Relaxed point defects in TbCaAlTe4 (Pnma)

Each is one defect in a periodic cell, named by the atoms that it adds and removes. Nearby atoms may have rearranged, and its site needn't be the most stable one. Unless it was free, the lattice is the bulk crystal's, which may come from another functional.

Al in place of one Te atom (Al9Ca8Tb8Te31, charge -1), relaxed in r2SCAN+rVV10:
56
Lattice="0 8.8803 -7.1349 0 8.8803 7.1349 15.4018 0 0" pbc="T T T"
Te 14.017 6.787 -5.396
Te 10.231 8.904 -5.439
Te 6.351 6.667 -5.3
Te 2.438 9.102 -5.286
Te 6.575 11.086 -5.349
Al 1.114 11.231 -4.249
Ca 3.669 6.792 -3.569
Tb 7.762 8.864 -3.6
Ca 11.799 10.995 -3.583
Tb 7.735 13.295 -3.551
Al 14.046 6.718 -2.788
Te 9.1 11.082 -1.859
Te 5.183 4.6 -1.785
Te 12.896 4.578 -1.823
Te 8.854 6.633 -1.802
Te 1.081 6.826 -1.808
Te 5.263 8.822 -1.767
Al 0.61 11.404 -1.764
Te 13.516 13.047 -1.837
Te 5.207 13.439 -1.816
Te 1.377 2.213 -1.728
Te 12.701 8.693 -1.721
Te 1.311 15.594 -1.714
Al 6.414 6.67 -0.777
Al 6.391 15.538 -0.777
Ca 3.743 11.154 -0.205
Tb 0.042 4.479 -0.079
Ca 11.506 15.296 -0.061
Ca 3.98 2.223 -0.009
Tb 15.243 9.022 0.029
Ca 11.403 6.568 0.105
Tb 0.263 13.465 0.355
Al 9.017 2.15 0.762
Al 8.994 11.048 0.756
Te 14.153 2.277 1.52
Te 2.489 4.37 1.692
Te 14.104 6.627 1.724
Te 2.479 8.983 1.672
Te 6.514 11.091 1.698
Te 10.229 4.234 1.805
Te 6.425 6.632 1.832
Te 10.208 8.969 1.802
Te 10.227 13.12 1.797
Te 14.3 11.217 1.959
Te 2.75 13.131 1.964
Al 1.379 11.048 2.83
Ca 3.704 6.647 3.442
Tb 7.672 8.893 3.536
Tb 7.665 13.305 3.533
Ca 11.727 11.008 3.701
Al 14.338 6.507 4.318
Te 12.925 8.507 5.272
Te 5.188 8.75 5.335
Te 8.997 11.102 5.285
Te 8.849 6.679 5.359
Tb 0.03 8.897 7.116

Al in place of one Te atom (Al9Ca8Tb8Te31, charge -3), loosely relaxed in r2SCAN+rVV10:
56
Lattice="0 8.8803 -7.1349 0 8.8803 7.1349 15.4018 0 0" pbc="T T T"
Tb 15.393 8.878 -7.13
Te 2.463 8.992 -5.35
Te 10.278 9.022 -5.396
Te 6.422 6.62 -5.284
Te 14.244 11.1 -5.34
Al 6.256 11.094 -5.12
Al 1.288 11.101 -4.339
Tb 7.704 9.034 -3.73
Ca 3.779 6.682 -3.63
Tb 7.743 4.422 -3.497
Ca 11.594 11.103 -3.549
Al 14.097 6.673 -2.807
Te 8.975 2.221 -1.768
Te 5.191 4.591 -1.775
Te 12.897 4.582 -1.782
Te 1.149 6.666 -1.801
Te 8.824 6.74 -1.82
Te 5.2 8.765 -1.807
Te 12.889 8.761 -1.785
Te 8.997 11.103 -1.794
Te 5.199 13.442 -1.798
Te 12.889 13.439 -1.783
Te 8.819 15.462 -1.813
Te 1.317 2.219 -1.722
Te 1.321 11.097 -1.716
Al 6.408 6.697 -0.755
Al 6.405 15.511 -0.75
Ca 4.07 11.098 -0.08
Ca 4.046 2.223 -0.046
Tb 15.39 4.445 0.005
Ca 11.323 6.643 0.047
Tb 15.389 8.883 0.001
Tb 15.392 13.318 0.001
Ca 11.324 15.559 0.044
Al 9.058 11.099 0.798
Al 8.59 2.212 0.988
Te 10.265 4.295 1.734
Te 14.067 6.673 1.709
Te 14.067 15.531 1.708
Te 2.463 4.33 1.785
Te 6.428 6.698 1.848
Te 2.513 9.01 1.779
Te 10.254 8.989 1.839
Te 6.594 11.098 1.803
Te 14.24 11.101 1.814
Te 2.517 13.188 1.775
Te 10.253 13.21 1.835
Al 1.3 11.101 2.793
Tb 7.695 4.284 3.404
Ca 3.783 6.638 3.504
Tb 7.743 8.895 3.641
Ca 11.607 11.101 3.695
Al 14.099 6.646 4.328
Te 1.149 6.655 5.333
Te 12.901 8.739 5.349
Te 5.188 8.734 5.356

Al in place of one Te atom (Al9Ca8Tb8Te31, charge +4, atomic moments summing to 0.5 μB), relaxed in r2SCAN+rVV10:
56
Lattice="0 8.8803 -7.1349 0 8.8803 7.1349 15.4018 0 0" pbc="T T T"
Te 10.177 8.999 -5.404
Te 6.441 6.625 -5.317
Al 0.308 12.425 -3.709
Ca 3.91 6.411 -3.561
Tb 7.682 8.874 -3.599
Ca 11.53 11.101 -3.615
Al 0.051 9.137 -3.505
Al 14.046 6.395 -2.919
Te 13.549 13.228 -2.237
Te 13.17 8.788 -2.068
Te 1.138 6.734 -1.994
Te 1.51 10.893 -1.913
Te 8.988 11.091 -1.869
Te 5.411 4.469 -1.751
Te 8.922 6.713 -1.841
Te 5.163 8.65 -1.847
Te 5.164 13.493 -1.812
Te 1.396 2.135 -1.688
Te 12.859 4.472 -1.717
Al 6.504 6.653 -0.773
Al 6.421 15.55 -0.778
Tb 0.092 4.445 -0.133
Ca 4.286 11.055 -0.118
Ca 4.103 2.319 -0.043
Ca 11.333 6.62 0.058
Tb 0.095 8.887 0.133
Tb 0.254 13.275 0.056
Ca 11.271 15.559 0.072
Al 8.988 2.23 0.706
Al 9.06 11.049 0.721
Te 14.106 6.65 1.594
Te 14.101 15.444 1.601
Te 14.213 2.129 1.708
Te 2.639 9.004 1.69
Te 10.274 8.974 1.744
Te 2.71 13.103 1.738
Te 10.354 13.13 1.682
Te 6.559 2.215 1.772
Te 10.169 4.33 1.753
Te 6.451 6.683 1.814
Te 6.658 11.116 1.804
Te 14.378 11.137 1.805
Te 2.303 4.365 1.959
Al 1.454 11.052 2.796
Ca 3.839 6.74 3.481
Ca 11.721 11.066 3.538
Tb 7.884 13.327 3.51
Tb 7.671 4.441 3.559
Tb 7.757 8.882 3.569
Al 14.329 6.769 4.178
Te 12.814 8.602 5.228
Te 8.86 6.63 5.319
Te 9.124 11.089 5.254
Te 1.297 6.742 5.387
Te 5.245 8.811 5.393
Tb 15.203 8.839 6.935

Al in place of one Te atom (Al9Ca8Tb8Te31, charge -2, atomic moments summing to 0.5 μB), relaxed in r2SCAN+rVV10:
56
Lattice="0 8.8803 -7.1349 0 8.8803 7.1349 15.4018 0 0" pbc="T T T"
Tb 15.39 8.878 -7.129
Te 2.473 8.992 -5.355
Te 10.25 9.015 -5.385
Te 6.419 6.647 -5.28
Te 14.25 11.101 -5.337
Al 6.256 11.092 -5.167
Al 1.298 11.102 -4.337
Tb 7.694 9.055 -3.704
Ca 3.766 6.676 -3.622
Tb 7.744 4.429 -3.501
Ca 11.605 11.103 -3.548
Al 14.096 6.673 -2.81
Te 8.984 2.22 -1.772
Te 5.203 4.589 -1.772
Te 12.896 4.583 -1.786
Te 1.144 6.664 -1.795
Te 8.824 6.749 -1.817
Te 5.198 8.761 -1.796
Te 12.896 8.763 -1.786
Te 9.009 11.105 -1.79
Te 5.197 13.442 -1.792
Te 12.894 13.438 -1.781
Te 8.82 15.446 -1.814
Te 1.294 2.219 -1.734
Te 1.329 11.098 -1.72
Al 6.411 6.698 -0.752
Al 6.41 15.505 -0.747
Ca 4 2.223 -0.086
Ca 4.069 11.099 -0.066
Tb 15.388 4.444 0.007
Ca 11.325 6.65 0.042
Tb 15.392 8.884 0.002
Tb 15.393 13.317 0.002
Ca 11.324 15.555 0.04
Al 9.065 11.102 0.797
Al 8.653 2.222 0.974
Te 10.247 4.308 1.749
Te 14.059 6.669 1.714
Te 14.059 15.539 1.713
Te 2.473 4.331 1.779
Te 2.51 9.01 1.783
Te 10.247 8.991 1.836
Te 6.606 11.097 1.808
Te 14.24 11.101 1.802
Te 2.513 13.19 1.779
Te 10.249 13.211 1.836
Te 6.424 6.67 1.85
Al 1.296 11.102 2.79
Tb 7.685 4.26 3.421
Ca 3.77 6.645 3.512
Tb 7.744 8.885 3.636
Ca 11.622 11.1 3.69
Al 14.097 6.645 4.326
Te 1.145 6.657 5.339
Te 12.899 8.736 5.345
Te 5.204 8.733 5.365

Tb in place of one Ca atom (Al16Ca15Tb17Te64, charge +1), relaxed in r2SCAN+rVV10:
112
Lattice="0 -8.8803 -14.2699 0 8.8803 -14.2699 15.4018 -8.8803 0" pbc="T T T"
Tb 7.709 -4.436 -24.96
Ca 3.692 -2.224 -25.025
Ca 11.701 -6.66 -24.922
Te 12.914 -8.997 -23.182
Te 9.023 -6.659 -23.24
Te 5.192 -4.287 -23.177
Te 12.916 -4.324 -23.181
Te 1.145 -2.219 -23.18
Te 8.831 -2.199 -23.169
Te 5.181 -0.09 -23.153
Te 1.393 2.219 -23.111
Al 6.401 -2.217 -22.137
Ca 4.013 -6.661 -21.452
Tb 15.392 -8.895 -21.405
Ca 11.408 -2.222 -21.342
Al 9.016 -6.661 -20.635
Te 14.108 -11.092 -19.674
Te 2.576 0.161 -19.654
Te 10.217 -8.754 -19.612
Te 6.571 -6.661 -19.62
Te 14.293 -6.66 -19.61
Te 2.516 -4.569 -19.62
Te 10.217 -4.567 -19.613
Te 6.377 -2.216 -19.543
Al 1.311 -6.661 -18.595
Al 1.315 2.219 -18.585
Ca 3.706 -2.246 -17.87
Tb 7.712 -8.876 -17.831
Ca 11.709 -6.66 -17.777
Tb 7.712 -4.445 -17.831
Tb 7.7 -0.009 -17.812
Al 14.099 -11.099 -17.065
Al 14.099 -2.222 -17.065
Te 5.204 -9.002 -16.052
Te 9.029 -6.659 -16.11
Te 5.204 -4.32 -16.052
Te 1.143 -2.217 -16.052
Te 9.018 2.22 -16.107
Te 1.142 6.654 -16.052
Te 12.899 -13.194 -16.05
Te 8.836 -11.102 -16.033
Te 12.903 -9.005 -16.046
Te 1.321 -6.661 -15.99
Te 12.903 -4.316 -16.046
Te 8.836 -2.218 -16.033
Te 5.185 -0.133 -16.049
Te 12.899 -0.126 -16.05
Te 1.345 2.216 -15.995
Te 5.186 4.572 -16.049
Al 6.39 -11.096 -15.021
Al 6.39 -2.226 -15.021
Tb 0.003 -8.878 -14.269
Ca 4.006 -6.661 -14.332
Tb 0.003 -4.444 -14.268
Tb 0.004 0 -14.256
Ca 4.017 2.219 -14.303
Tb 0.004 4.438 -14.257
Ca 11.408 -11.103 -14.214
Ca 11.408 -2.218 -14.214
Al 9.008 -6.661 -13.508
Al 9.01 2.22 -13.496
Te 10.21 -13.444 -12.479
Te 14.088 -11.104 -12.54
Te 2.526 -8.759 -12.491
Te 10.215 -8.75 -12.481
Te 6.562 -6.661 -12.486
Te 14.269 -6.661 -12.472
Te 2.526 -4.562 -12.491
Te 10.216 -4.572 -12.482
Te 14.089 -2.217 -12.541
Te 2.515 0.126 -12.479
Te 10.211 0.123 -12.478
Te 6.57 2.219 -12.471
Te 2.515 4.311 -12.48
Te 14.299 -15.54 -12.444
Te 6.379 -11.1 -12.411
Te 6.379 -2.224 -12.411
Al 1.35 -6.661 -11.477
Al 1.311 2.219 -11.457
Ca 3.693 -2.219 -10.754
Tb 7.721 -8.878 -10.721
Tb 7.722 -4.444 -10.721
Tb 7.71 -0.005 -10.69
Ca 11.716 -6.661 -10.639
Al 14.105 -11.099 -9.937
Al 14.104 -2.222 -9.937
Te 9.018 -6.661 -8.986
Te 12.901 -9.013 -8.906
Te 5.183 -4.351 -8.881
Te 12.9 -4.308 -8.906
Te 1.146 -2.223 -8.91
Te 8.833 -2.241 -8.898
Te 5.194 -0.154 -8.906
Te 1.333 2.218 -8.853
Al 6.404 -2.223 -7.866
Tb 4.007 -6.661 -7.188
Tb 15.393 -13.306 -7.135
Ca 11.408 -2.219 -7.071
Tb 0.009 0.01 -7.127
Tb 0.009 4.429 -7.128
Al 9.008 -6.661 -6.388
Te 14.107 -11.108 -5.404
Te 6.534 -6.661 -5.378
Te 2.576 -4.603 -5.383
Te 10.189 -8.75 -5.349
Te 14.266 -6.66 -5.338
Te 10.189 -4.571 -5.349
Te 6.378 -2.227 -5.272
Te 2.516 0.128 -5.35
Ca 3.706 -2.195 -3.6
Ca 11.701 -6.66 -3.514
Tb 7.701 -4.433 -3.541

Ca in place of one Tb atom (Al16Ca17Tb15Te64, charge -1), relaxed in r2SCAN+rVV10:
112
Lattice="0 -8.8803 -14.2699 0 8.8803 -14.2699 15.4018 -8.8803 0" pbc="T T T"
Tb 7.703 -4.44 -24.973
Ca 3.681 -2.196 -25.037
Ca 11.734 -6.667 -24.929
Te 9.031 -6.658 -23.252
Te 12.891 -9.021 -23.176
Te 5.193 -4.305 -23.197
Te 12.889 -4.31 -23.183
Te 1.126 -2.225 -23.197
Te 8.84 -2.219 -23.185
Te 5.202 -0.129 -23.181
Te 1.324 2.228 -23.116
Al 6.399 -2.221 -22.161
Ca 3.997 -6.657 -21.467
Ca 11.408 -2.218 -21.352
Tb 0.005 0.003 -21.414
Al 9.005 -6.658 -20.645
Te 14.088 -11.095 -19.677
Te 2.521 -4.549 -19.655
Te 10.205 -8.751 -19.618
Te 6.562 -6.658 -19.626
Te 14.269 -6.661 -19.613
Te 10.206 -4.567 -19.62
Te 6.377 -2.222 -19.554
Te 2.508 0.127 -19.619
Al 1.326 -6.635 -18.591
Al 1.311 2.223 -18.591
Ca 3.687 -2.225 -17.881
Tb 7.694 -8.881 -17.835
Ca 11.708 -6.657 -17.781
Tb 7.701 -4.437 -17.829
Tb 7.706 -0.001 -17.834
Al 14.1 -11.105 -17.07
Al 14.089 -2.213 -17.074
Te 12.892 -13.191 -16.051
Te 5.194 -9.005 -16.054
Te 12.892 -9.009 -16.053
Te 9.019 -6.663 -16.112
Te 5.196 -4.315 -16.051
Te 12.892 -4.328 -16.055
Te 1.135 -2.22 -16.051
Te 12.845 -0.155 -16.09
Te 5.195 -0.126 -16.055
Te 9.02 2.225 -16.113
Te 5.193 4.569 -16.057
Te 1.127 6.615 -16.1
Te 8.839 -11.099 -16.05
Te 1.346 -6.614 -16.015
Te 8.841 -2.218 -16.045
Te 1.321 2.214 -15.99
Al 6.392 -11.098 -15.034
Al 6.397 -2.222 -15.036
Ca 3.971 -6.665 -14.313
Tb 0.003 -4.475 -14.261
Tb 15.4 -4.406 -14.279
Tb 0.001 -0.001 -14.27
Ca 3.994 2.224 -14.322
Ca 11.409 -11.103 -14.217
Ca 11.434 -2.213 -14.227
Al 9.007 -6.657 -13.504
Al 9.011 2.218 -13.506
Te 10.21 -13.449 -12.482
Te 14.082 -11.095 -12.548
Te 10.208 -8.753 -12.484
Te 2.56 -8.723 -12.451
Te 6.563 -6.661 -12.495
Te 14.268 -6.661 -12.488
Te 2.51 -4.552 -12.485
Te 10.208 -4.564 -12.488
Te 14.058 -2.265 -12.527
Te 2.511 0.13 -12.487
Te 10.209 0.126 -12.486
Te 6.564 2.219 -12.49
Te 2.51 4.312 -12.489
Te 14.277 -15.498 -12.441
Te 6.383 -11.105 -12.427
Te 6.384 -2.216 -12.428
Al 1.315 -6.667 -11.466
Al 1.303 2.225 -11.47
Ca 3.695 -2.223 -10.759
Tb 7.697 -8.879 -10.706
Ca 11.716 -6.654 -10.659
Tb 7.704 -4.441 -10.711
Tb 7.709 0.002 -10.704
Al 14.078 -2.243 -9.951
Al 14.092 -11.103 -9.947
Te 9.026 -6.658 -8.985
Te 12.895 -9.006 -8.92
Te 5.198 -4.313 -8.92
Te 12.881 -4.329 -8.888
Te 1.134 -2.219 -8.926
Te 8.842 -2.221 -8.913
Te 5.198 -0.129 -8.922
Te 1.314 2.215 -8.863
Al 6.399 -2.222 -7.894
Ca 3.996 -6.662 -7.187
Tb 15.399 -8.883 -7.126
Tb 0.001 -4.44 -7.135
Ca 11.406 -2.223 -7.073
Tb 0 4.44 -7.136
Al 9.004 -6.659 -6.378
Te 14.08 -11.109 -5.424
Te 10.201 -8.751 -5.358
Te 6.563 -6.661 -5.354
Te 2.514 -4.571 -5.357
Te 2.513 0.142 -5.363
Te 14.278 -6.654 -5.343
Te 10.211 -4.575 -5.343
Te 6.372 -2.222 -5.288
Tb 7.7 -4.44 -3.567
Ca 3.67 -2.213 -3.611
Ca 11.722 -6.684 -3.503
Ca 0.002 0 -0.002

One Ca vacancy (Al16Ca15Tb16Te64, charge -2), relaxed in r2SCAN+rVV10:
111
Lattice="0 -8.8803 -14.2699 0 8.8803 -14.2699 15.4018 -8.8803 0" pbc="T T T"
Tb 0.01 0.001 -28.519
Tb 7.714 -4.439 -24.969
Ca 3.757 -2.168 -24.978
Ca 11.74 -6.661 -24.888
Te 12.942 -9.004 -23.16
Te 9.041 -6.659 -23.242
Te 5.216 -4.332 -23.191
Te 12.94 -4.316 -23.16
Te 1.153 -2.238 -23.208
Te 8.852 -2.231 -23.184
Te 5.182 -0.084 -23.104
Te 1.511 2.22 -23.084
Al 6.379 -2.182 -22.199
Ca 4.011 -6.66 -21.453
Tb 0.006 -4.422 -21.397
Ca 11.419 -2.221 -21.358
Tb 0.145 0.052 -21.395
Al 9.018 -6.661 -20.636
Te 14.093 -11.079 -19.691
Te 10.226 -8.75 -19.615
Te 6.578 -6.661 -19.613
Te 14.303 -6.66 -19.62
Te 2.514 -4.569 -19.613
Te 10.226 -4.57 -19.615
Te 6.402 -2.243 -19.574
Te 2.558 0.127 -19.619
Al 1.311 -6.66 -18.593
Al 1.391 2.22 -18.637
Ca 3.702 -2.175 -17.913
Tb 7.661 0.056 -17.92
Tb 7.716 -8.898 -17.828
Ca 11.739 -6.66 -17.794
Tb 7.716 -4.423 -17.828
Al 14.112 -11.102 -17.089
Al 14.111 -2.217 -17.089
Te 8.847 -11.143 -16.082
Te 5.205 -9.024 -16.052
Te 9.04 -6.659 -16.108
Te 5.205 -4.297 -16.051
Te 1.146 -2.23 -16.052
Te 8.846 -2.177 -16.081
Te 9.015 2.221 -16.131
Te 1.145 6.669 -16.052
Te 12.903 -13.189 -16.046
Te 12.908 -9.013 -16.045
Te 1.331 -6.662 -15.986
Te 12.908 -4.307 -16.045
Te 5.209 -0.118 -16.049
Te 12.903 -0.131 -16.046
Te 1.315 2.22 -15.992
Te 5.208 4.558 -16.049
Al 6.421 -11.119 -15.031
Al 6.42 -2.202 -15.032
Ca 4.012 -6.661 -14.303
Tb 0.009 -4.441 -14.25
Tb 0.025 0.002 -14.271
Ca 3.995 2.22 -14.319
Tb 0.025 4.439 -14.27
Ca 11.388 -11.089 -14.214
Ca 11.388 -2.231 -14.214
Al 9.008 -6.66 -13.492
Al 9.025 2.219 -13.525
Te 14.264 -15.54 -12.477
Te 10.232 -13.461 -12.479
Te 14.081 -11.095 -12.547
Te 10.179 -8.764 -12.461
Te 2.499 -8.743 -12.474
Te 6.566 -6.662 -12.483
Te 14.278 -6.66 -12.477
Te 2.499 -4.577 -12.475
Te 10.179 -4.556 -12.461
Te 14.081 -2.223 -12.546
Te 2.522 0.115 -12.466
Te 10.231 0.139 -12.478
Te 6.584 2.219 -12.5
Te 2.522 4.326 -12.466
Te 6.405 -11.103 -12.426
Te 6.404 -2.22 -12.426
Al 1.324 2.22 -11.458
Al 1.296 -6.66 -11.377
Ca 11.687 -6.66 -10.661
Ca 3.756 -2.272 -10.708
Tb 7.714 -0.003 -10.698
Tb 7.627 -8.871 -10.619
Tb 7.625 -4.45 -10.618
Al 14.109 -11.109 -9.936
Al 14.11 -2.211 -9.936
Te 9.042 -6.66 -8.965
Te 12.91 -9.004 -8.921
Te 12.91 -4.316 -8.922
Te 1.152 -2.203 -8.939
Te 8.851 -2.209 -8.912
Te 5.215 -0.108 -8.922
Te 5.18 -4.357 -8.834
Te 1.321 2.219 -8.849
Al 6.377 -2.259 -7.929
Tb 0.142 -4.492 -7.125
Ca 11.419 -2.219 -7.088
Tb 0.006 -0.018 -7.127
Al 8.951 -6.66 -6.348
Te 14.092 -11.12 -5.421
Te 10.215 -8.749 -5.353
Te 6.492 -6.661 -5.446
Te 10.215 -4.572 -5.353
Te 14.272 -6.66 -5.344
Te 2.556 -4.566 -5.349
Te 6.402 -2.199 -5.305
Te 2.514 0.129 -5.343
Tb 7.661 -4.498 -3.651
Ca 3.702 -2.265 -3.643
Ca 11.699 -6.66 -3.516
